Relaxed structures from a DFT study of a single Ru adatom on Ru(0001) under 3% of biaxial compression

They can include metastable forms and reference structures, such as a clean host or a free molecule. Learned potentials proposed many of the starting structures, and made any amorphous part.

A clean slab (Ru64), relaxed in r2SCAN+rVV10 with the first 32 atoms held:
64
Lattice="10.4628 0 0 5.2314 9.0611 0 0 0 21.9" pbc="T T F"
Ru 0 0 2
Ru 2.616 0 2
Ru 5.231 0 2
Ru 7.847 0 2
Ru 1.308 2.265 2
Ru 3.924 2.265 2
Ru 6.539 2.265 2
Ru 9.155 2.265 2
Ru 2.616 4.53 2
Ru 5.231 4.53 2
Ru 7.847 4.53 2
Ru 10.463 4.53 2
Ru 3.924 6.796 2
Ru 6.539 6.796 2
Ru 9.155 6.796 2
Ru 11.771 6.796 2
Ru 2.616 1.51 4.127
Ru 5.231 1.51 4.127
Ru 7.847 1.51 4.127
Ru 10.463 1.51 4.127
Ru 3.924 3.775 4.127
Ru 6.539 3.775 4.127
Ru 9.155 3.775 4.127
Ru 11.771 3.775 4.127
Ru 5.231 6.041 4.127
Ru 7.847 6.041 4.127
Ru 10.463 6.041 4.127
Ru 13.079 6.041 4.127
Ru 6.539 8.306 4.127
Ru 9.155 8.306 4.127
Ru 11.771 8.306 4.127
Ru 14.386 8.306 4.127
Ru 0 0 6.284
Ru 2.616 0 6.284
Ru 5.231 0 6.284
Ru 7.847 0 6.284
Ru 1.308 2.265 6.284
Ru 3.924 2.265 6.284
Ru 6.539 2.265 6.284
Ru 9.155 2.265 6.284
Ru 2.616 4.53 6.284
Ru 5.231 4.53 6.284
Ru 7.847 4.53 6.284
Ru 10.463 4.53 6.284
Ru 3.924 6.796 6.284
Ru 6.539 6.796 6.284
Ru 9.155 6.796 6.284
Ru 11.771 6.796 6.284
Ru 2.616 1.51 8.387
Ru 5.231 1.51 8.387
Ru 7.847 1.51 8.387
Ru 10.463 1.51 8.387
Ru 3.924 3.775 8.387
Ru 6.539 3.775 8.387
Ru 9.155 3.775 8.387
Ru 11.771 3.775 8.387
Ru 5.231 6.041 8.387
Ru 7.847 6.041 8.387
Ru 10.463 6.041 8.387
Ru 13.079 6.041 8.387
Ru 6.539 8.306 8.387
Ru 9.155 8.306 8.387
Ru 11.771 8.306 8.387
Ru 14.386 8.306 8.387

A clean slab (Ru64), relaxed in PBEsol with the first 32 atoms held:
64
Lattice="10.4415 0 0 5.2207 9.0426 0 0 0 21.8553" pbc="T T F"
Ru 0 0 1.996
Ru 2.61 0 1.996
Ru 5.221 0 1.996
Ru 7.831 0 1.996
Ru 1.305 2.261 1.996
Ru 3.916 2.261 1.996
Ru 6.526 2.261 1.996
Ru 9.136 2.261 1.996
Ru 2.61 4.521 1.996
Ru 5.221 4.521 1.996
Ru 7.831 4.521 1.996
Ru 10.441 4.521 1.996
Ru 3.916 6.782 1.996
Ru 6.526 6.782 1.996
Ru 9.136 6.782 1.996
Ru 11.747 6.782 1.996
Ru 2.61 1.507 4.118
Ru 5.221 1.507 4.118
Ru 7.831 1.507 4.118
Ru 10.441 1.507 4.118
Ru 3.916 3.768 4.118
Ru 6.526 3.768 4.118
Ru 9.136 3.768 4.118
Ru 11.747 3.768 4.118
Ru 5.221 6.028 4.118
Ru 7.831 6.028 4.118
Ru 10.442 6.028 4.118
Ru 13.052 6.028 4.118
Ru 6.526 8.289 4.118
Ru 9.136 8.289 4.118
Ru 11.747 8.289 4.118
Ru 14.357 8.289 4.118
Ru 0 0 6.272
Ru 2.61 0 6.272
Ru 5.221 0 6.272
Ru 7.831 0 6.272
Ru 1.305 2.261 6.272
Ru 3.916 2.261 6.272
Ru 6.526 2.261 6.272
Ru 9.136 2.261 6.272
Ru 2.61 4.521 6.272
Ru 5.221 4.521 6.272
Ru 7.831 4.521 6.272
Ru 10.441 4.521 6.272
Ru 3.916 6.782 6.272
Ru 6.526 6.782 6.272
Ru 9.136 6.782 6.272
Ru 11.747 6.782 6.272
Ru 2.61 1.507 8.371
Ru 5.221 1.507 8.371
Ru 7.831 1.507 8.371
Ru 10.441 1.507 8.371
Ru 3.916 3.768 8.371
Ru 6.526 3.768 8.371
Ru 9.136 3.768 8.371
Ru 11.747 3.768 8.371
Ru 5.221 6.028 8.371
Ru 7.831 6.028 8.371
Ru 10.442 6.028 8.371
Ru 13.052 6.028 8.371
Ru 6.526 8.289 8.371
Ru 9.136 8.289 8.371
Ru 11.747 8.289 8.371
Ru 14.357 8.289 8.371

A clean slab (Ru64), relaxed in RPBE with the first 32 atoms held:
64
Lattice="10.6095 0 0 5.3047 9.1881 0 0 0 22.207" pbc="T T F"
Ru 0 0 2.028
Ru 2.652 0 2.028
Ru 5.305 0 2.028
Ru 7.957 0 2.028
Ru 1.326 2.297 2.028
Ru 3.979 2.297 2.028
Ru 6.631 2.297 2.028
Ru 9.283 2.297 2.028
Ru 2.652 4.594 2.028
Ru 5.305 4.594 2.028
Ru 7.957 4.594 2.028
Ru 10.609 4.594 2.028
Ru 3.979 6.891 2.028
Ru 6.631 6.891 2.028
Ru 9.283 6.891 2.028
Ru 11.936 6.891 2.028
Ru 2.652 1.531 4.184
Ru 5.305 1.531 4.184
Ru 7.957 1.531 4.184
Ru 10.609 1.531 4.184
Ru 3.979 3.828 4.184
Ru 6.631 3.828 4.184
Ru 9.283 3.828 4.184
Ru 11.936 3.828 4.184
Ru 5.305 6.125 4.184
Ru 7.957 6.125 4.184
Ru 10.609 6.125 4.184
Ru 13.262 6.125 4.184
Ru 6.631 8.422 4.184
Ru 9.283 8.422 4.184
Ru 11.936 8.422 4.184
Ru 14.588 8.422 4.184
Ru 0 0 6.37
Ru 2.652 0 6.37
Ru 5.305 0 6.37
Ru 7.957 0 6.37
Ru 1.326 2.297 6.37
Ru 3.979 2.297 6.37
Ru 6.631 2.297 6.37
Ru 9.283 2.297 6.37
Ru 2.652 4.594 6.37
Ru 5.305 4.594 6.37
Ru 7.957 4.594 6.37
Ru 10.609 4.594 6.37
Ru 3.979 6.891 6.37
Ru 6.631 6.891 6.37
Ru 9.283 6.891 6.37
Ru 11.936 6.891 6.37
Ru 2.652 1.531 8.498
Ru 5.305 1.531 8.498
Ru 7.957 1.531 8.498
Ru 10.609 1.531 8.498
Ru 3.979 3.828 8.498
Ru 6.631 3.828 8.498
Ru 9.283 3.828 8.498
Ru 11.936 3.828 8.498
Ru 5.305 6.125 8.498
Ru 7.957 6.125 8.498
Ru 10.609 6.125 8.498
Ru 13.262 6.125 8.498
Ru 6.631 8.422 8.498
Ru 9.283 8.422 8.498
Ru 11.936 8.422 8.498
Ru 14.588 8.422 8.498
